Relaxed crystal structures

FePTe (P21/c), relaxed in r2SCAN:
{"group": "P2_1/c", "cell": {"a": 6.048, "b": 5.938, "c": 6.032, "beta": 113.32}, "sites": [["Fe", "4e", 0.2044, 0.0172, 0.2041], ["Te", "4e", 0.3437, 0.6246, 0.1397], ["P", "4e", 0.139, 0.1459, 0.8376]]}

FePSe (P21212), relaxed in r2SCAN:
{"group": "P2_12_12", "cell": {"a": 4.816, "b": 5.693, "c": 6.365}, "sites": [["Fe", "2a", 0, 0, 0.0918], ["Fe", "2a", 0, 0, 0.6608], ["P", "4c", 0.1731, 0.3701, 0.1147], ["Se", "4c", 0.2126, 0.3697, 0.6334]]}

MoFeP (Pnma), relaxed in r2SCAN:
{"group": "Pnma", "cell": {"a": 5.893, "b": 3.638, "c": 6.682}, "sites": [["Mo", "4c", 0.027, 0.25, 0.6727], ["Fe", "4c", 0.14, 0.25, 0.0629], ["P", "4c", 0.7719, 0.25, 0.12]]}
